Relaxed structures: P63mc AlN(10-10) on P42/nmc ZrO2(001)

5 cells of AlN(10-10) on 6 of ZrO2(001), with [0001] along [110]; the film is strained by +2.3% and −1.6% in the plane and +0.0% along its normal. The learned potential PET-MAD placed the film on the substrate, for up to three pairs of terminations. DFT then relaxed up to 6 Å on each side of the interface, with the rest of the substrate held and the rest of the film rigid, and the same atoms of each slab alone.

The interface (70 Al, 70 N, 84 O and 42 Zr atoms), relaxed in r2SCAN+rVV10:
266
Lattice="3.5958 3.5958 0 -10.7875 10.7875 0 0 0 50.4" pbc="T T F"
O -1.817 3.603 7.085
O 1.779 3.603 7.085
O -5.412 7.199 7.085
O -1.817 7.199 7.085
O -9.008 10.795 7.085
O -5.412 10.795 7.085
Zr 1.781 1.804 8.033
Zr -1.815 5.4 8.033
Zr 1.781 5.4 8.033
Zr -5.41 8.995 8.033
Zr -1.815 8.995 8.033
Zr -5.41 12.591 8.033
O -0.016 1.808 8.97
O -3.612 5.404 8.97
O -0.016 5.404 8.97
O -7.208 9 8.97
O -3.612 9 8.97
O -7.208 12.596 8.97
O -1.815 3.605 9.703
O 1.781 3.605 9.703
O -5.41 7.201 9.703
O -1.815 7.201 9.703
O -9.006 10.796 9.703
O -5.41 10.796 9.703
Zr -0.019 3.597 10.673
Zr 3.577 3.597 10.673
Zr -3.615 7.193 10.673
Zr -0.019 7.193 10.673
Zr -7.211 10.789 10.673
Zr -3.615 10.789 10.673
O -0.006 1.799 11.678
O -3.602 5.395 11.678
O -0.007 5.395 11.678
O -7.198 8.991 11.678
O -3.602 8.991 11.678
O -7.198 12.587 11.678
O -1.8 3.596 12.283
O 1.796 3.596 12.283
O -5.395 7.192 12.283
O -1.799 7.192 12.283
O -8.991 10.788 12.283
O -5.395 10.788 12.283
Zr -1.798 1.798 13.292
Zr 1.798 1.798 13.292
Zr -5.394 5.394 13.292
Zr -1.798 5.394 13.292
Zr -8.99 8.99 13.292
Zr -5.394 8.99 13.292
O 0 1.798 14.333
O -3.596 5.394 14.333
O 0 5.394 14.333
O -7.192 8.99 14.333
O -3.596 8.99 14.333
O -7.192 12.585 14.333
O -1.798 3.596 14.852
O 1.798 3.596 14.852
O -5.394 7.192 14.852
O -1.798 7.192 14.852
O -8.99 10.787 14.852
O -5.394 10.787 14.852
Zr 0 0 15.893
Zr -3.596 3.596 15.893
Zr 0 3.596 15.893
Zr -7.192 7.192 15.893
Zr -3.596 7.192 15.893
Zr -7.192 10.787 15.893
O 0 1.798 16.934
O -3.596 5.394 16.934
O 0 5.394 16.934
O -7.192 8.99 16.934
O -3.596 8.99 16.934
O -7.192 12.585 16.934
O -1.798 3.596 17.452
O 1.798 3.596 17.452
O -5.394 7.192 17.452
O -1.798 7.192 17.452
O -8.99 10.787 17.452
O -5.394 10.787 17.452
Zr -1.798 1.798 18.493
Zr 1.798 1.798 18.493
Zr -5.394 5.394 18.493
Zr -1.798 5.394 18.493
Zr -8.99 8.99 18.493
Zr -5.394 8.99 18.493
O -7.174 12.832 19.385
O -0.003 1.671 19.52
O -3.609 5.241 19.502
O 0.009 5.552 19.455
O -3.594 9.079 19.479
O -7.207 8.835 19.577
O -1.709 3.633 20.105
O -5.303 7.16 20.055
O -8.88 10.792 20.055
O 1.702 3.559 20.188
O -1.905 7.096 20.221
O -5.511 10.653 20.196
Zr -3.564 3.571 20.98
Zr -10.723 10.734 20.978
Zr -3.534 10.669 21
Zr -0.022 3.53 21.271
Zr -3.665 7.091 21.316
Zr -7.268 10.443 21.277
O -7.298 12.453 21.855
O 0.148 5.447 22.015
O -0.389 1.655 22.071
O -4.078 5.226 22.075
O -3.493 8.976 22.086
O -7.763 8.622 22.165
O -5.436 7.386 22.74
O -9.192 10.775 22.764
O -1.788 3.814 22.972
O 1.217 3.383 23.09
O -6.109 10.335 23.122
O -2.364 6.909 23.235
Zr -5.927 12.391 23.416
Zr 1.641 5.411 23.511
Zr -1.955 8.983 23.524
Zr 1.409 1.662 24.092
Zr -6.218 8.648 24.379
Zr -1.995 5.317 24.494
O -7.411 12.945 24.585
O -0.49 1.081 24.741
O 0.16 5.851 24.769
O -3.043 10.178 24.789
O -4.168 4.797 24.872
O -8.211 8.715 24.925
Al 2.933 3.366 26.177
N -4.955 8.53 26.199
N 1.517 2.053 26.254
N -0.802 4.136 26.347
N -2.591 6.379 26.329
Al -1.282 7.74 26.443
Al -3.571 9.834 26.448
N -6.915 10.68 26.387
Al 0.554 5.44 26.503
Al -5.627 12 26.465
Al -0.069 2.608 27.141
Al -4.231 6.997 27.123
N 2.183 4.834 27.213
N -9.905 9.997 27.181
Al -8.513 11.328 27.152
N -5.594 5.642 27.269
Al -6.409 9.183 27.322
Al -2.144 4.794 27.384
N 0.124 7.051 27.383
N -7.704 7.769 27.361
N 0.438 3.076 28.978
Al 1.812 4.417 29.013
N -3.826 7.431 28.967
N -8.135 11.757 28.992
Al -6.784 13.122 28.99
N -1.681 5.266 29.114
Al -0.333 6.606 29.127
Al -2.463 8.783 29.051
N -5.954 9.586 29.087
Al -4.614 10.942 29.105
Al 1.114 1.585 29.909
N 3.351 3.821 29.933
Al -5.336 8.049 29.945
N -8.867 8.885 29.945
Al -7.51 10.243 29.936
Al -1.038 3.706 29.953
N -4.555 4.558 29.971
Al -3.213 5.918 29.953
N 1.202 5.952 29.961
N -6.684 6.697 29.972
N 1.562 2.027 31.727
Al 2.915 3.381 31.733
N -0.596 4.184 31.727
Al 0.758 5.539 31.733
N -2.753 6.342 31.727
Al -1.4 7.696 31.733
N -4.911 8.499 31.727
Al -3.557 9.854 31.733
N -7.068 10.657 31.727
Al -5.715 12.011 31.733
Al 0.039 2.662 32.634
Al -2.119 4.819 32.634
N 2.28 4.904 32.64
Al -4.277 6.976 32.634
N 0.123 7.062 32.64
Al -6.434 9.134 32.634
N -2.035 9.219 32.64
Al -8.591 11.291 32.634
N -4.192 11.377 32.64
N -6.35 13.534 32.64
N 0.483 3.105 34.415
Al 1.836 4.46 34.42
N -1.674 5.263 34.415
Al -0.321 6.617 34.42
N -3.832 7.42 34.415
Al -2.479 8.775 34.42
N -5.989 9.578 34.415
Al -4.636 10.932 34.42
N -8.147 11.735 34.415
Al -6.794 13.09 34.42
Al 1.117 1.583 35.321
Al -1.04 3.74 35.321
N 3.359 3.825 35.327
Al -3.198 5.898 35.321
N 1.202 5.983 35.327
Al -5.355 8.055 35.321
N -0.956 8.14 35.327
Al -7.513 10.213 35.321
N -3.113 10.298 35.327
N -5.271 12.455 35.327
N 1.562 2.027 37.102
Al 2.915 3.381 37.107
N -0.596 4.184 37.102
Al 0.758 5.539 37.107
N -2.753 6.342 37.102
Al -1.4 7.696 37.107
N -4.911 8.499 37.102
Al -3.557 9.854 37.107
N -7.068 10.657 37.102
Al -5.715 12.011 37.107
Al 0.039 2.662 38.009
Al -2.119 4.819 38.009
N 2.28 4.904 38.014
Al -4.277 6.976 38.009
N 0.123 7.062 38.014
Al -6.434 9.134 38.009
N -2.035 9.219 38.014
Al -8.591 11.291 38.009
N -4.192 11.377 38.014
N -6.35 13.534 38.014
N 0.49 3.11 39.794
Al 1.847 4.469 39.802
N -1.668 5.268 39.794
Al -0.31 6.627 39.802
N -3.825 7.425 39.794
Al -2.468 8.784 39.802
N -5.983 9.583 39.794
Al -4.625 10.941 39.802
N -8.14 11.74 39.794
Al -6.783 13.099 39.802
Al 1.108 1.571 40.654
Al -1.05 3.729 40.654
N 3.361 3.825 40.692
Al -3.207 5.886 40.654
N 1.204 5.983 40.692
Al -5.365 8.044 40.654
N -0.954 8.14 40.692
Al -7.522 10.201 40.654
N -3.111 10.298 40.692
N -5.269 12.455 40.692
N 1.587 2.048 42.497
N -0.571 4.205 42.497
N -2.728 6.363 42.497
N -4.886 8.52 42.497
N -7.043 10.678 42.497
Al 2.941 3.404 42.558
Al 0.783 5.561 42.558
Al -1.374 7.719 42.558
Al -3.531 9.877 42.558
Al -5.689 12.034 42.558
Al -0.051 2.568 43.128
Al -2.208 4.726 43.128
Al -4.366 6.883 43.128
Al -6.523 9.041 43.128
Al -8.681 11.198 43.128
N -1.288 1.332 43.322
N -3.446 3.49 43.322
N -5.604 5.647 43.322
N -7.761 7.805 43.322
N -9.918 9.962 43.322

The strained slab of P63mc AlN(10-10) alone (70 Al and 70 N atoms), relaxed in r2SCAN+rVV10:
140
Lattice="3.5958 3.5958 0 -10.7875 10.7875 0 0 0 30.24" pbc="T T F"
N 1.576 2.049 6.656
N -0.581 4.207 6.656
N -2.739 6.364 6.656
N -4.896 8.522 6.656
N -7.054 10.679 6.656
Al 2.812 3.285 6.856
Al 0.654 5.442 6.856
Al -1.503 7.6 6.856
Al -3.661 9.757 6.856
Al -5.819 11.915 6.856
Al 0.054 2.684 7.422
Al -2.104 4.842 7.422
Al -4.261 6.999 7.422
Al -6.419 9.157 7.422
Al -8.576 11.314 7.422
N -1.303 1.328 7.494
N -3.46 3.486 7.494
N -5.618 5.643 7.494
N -7.775 7.801 7.494
N -9.933 9.958 7.494
N 0.474 3.105 9.292
Al 1.817 4.449 9.328
N -1.684 5.263 9.292
Al -0.34 6.606 9.328
N -3.841 7.42 9.292
Al -2.498 8.764 9.328
N -5.999 9.578 9.292
Al -4.655 10.921 9.328
N -8.156 11.735 9.292
Al -6.813 13.079 9.328
Al 1.117 1.59 10.181
Al -1.041 3.748 10.181
N 3.353 3.827 10.197
Al -3.198 5.905 10.181
N 1.195 5.984 10.197
Al -5.356 8.063 10.181
N -0.962 8.142 10.197
Al -7.513 10.221 10.181
N -3.12 10.3 10.197
N -5.277 12.457 10.197
N 1.551 2.025 11.977
Al 2.904 3.38 11.982
N -0.606 4.183 11.977
Al 0.747 5.537 11.982
N -2.764 6.34 11.977
Al -1.411 7.695 11.982
N -4.921 8.498 11.977
Al -3.568 9.852 11.982
N -7.079 10.655 11.977
Al -5.726 12.01 11.982
Al 0.028 2.66 12.883
Al -2.13 4.817 12.883
N 2.27 4.903 12.889
Al -4.287 6.975 12.883
N 0.112 7.06 12.889
Al -6.445 9.133 12.883
N -2.045 9.218 12.889
Al -8.602 11.29 12.883
N -4.203 11.375 12.889
N -6.36 13.533 12.889
N 0.472 3.104 14.664
Al 1.825 4.458 14.669
N -1.685 5.261 14.664
Al -0.332 6.616 14.669
N -3.843 7.419 14.664
Al -2.49 8.774 14.669
N -6 9.576 14.664
Al -4.647 10.931 14.669
N -8.158 11.734 14.664
Al -6.804 13.088 14.669
Al 1.107 1.581 15.571
Al -1.051 3.739 15.571
N 3.349 3.824 15.576
Al -3.208 5.896 15.571
N 1.191 5.981 15.576
Al -5.366 8.054 15.571
N -0.967 8.139 15.576
Al -7.523 10.211 15.571
N -3.124 10.296 15.576
N -5.281 12.454 15.576
N 1.551 2.025 17.351
Al 2.904 3.38 17.357
N -0.606 4.183 17.351
Al 0.747 5.537 17.357
N -2.764 6.34 17.351
Al -1.411 7.695 17.357
N -4.921 8.498 17.351
Al -3.568 9.852 17.357
N -7.079 10.655 17.351
Al -5.726 12.01 17.357
Al 0.028 2.66 18.258
Al -2.13 4.817 18.258
N 2.27 4.903 18.263
Al -4.287 6.975 18.258
N 0.112 7.06 18.263
Al -6.445 9.133 18.258
N -2.045 9.218 18.263
Al -8.602 11.29 18.258
N -4.203 11.375 18.263
N -6.36 13.533 18.263
N 0.479 3.109 20.043
N -1.679 5.266 20.043
N -3.836 7.424 20.043
N -5.994 9.581 20.043
N -8.151 11.739 20.043
Al 1.836 4.468 20.051
Al -0.321 6.625 20.051
Al -2.479 8.783 20.051
Al -4.636 10.94 20.051
Al -6.794 13.098 20.051
Al 1.097 1.57 20.903
Al -1.06 3.727 20.903
N 3.351 3.824 20.941
Al -3.218 5.885 20.903
N 1.193 5.981 20.941
Al -5.375 8.042 20.903
N -0.965 8.139 20.941
Al -7.533 10.2 20.903
N -3.122 10.296 20.941
N -5.279 12.454 20.941
N 1.576 2.046 22.746
N -0.581 4.204 22.746
N -2.739 6.361 22.746
N -4.896 8.519 22.746
N -7.054 10.676 22.746
Al 2.93 3.402 22.807
Al 0.773 5.56 22.807
Al -1.385 7.717 22.807
Al -3.542 9.875 22.807
Al -5.7 12.033 22.807
Al -0.061 2.567 23.378
Al -2.219 4.724 23.378
Al -4.377 6.882 23.378
Al -6.534 9.039 23.378
Al -8.692 11.197 23.378
N -1.299 1.331 23.571
N -3.457 3.488 23.571
N -5.614 5.646 23.571
N -7.772 7.803 23.571
N -9.929 9.961 23.571
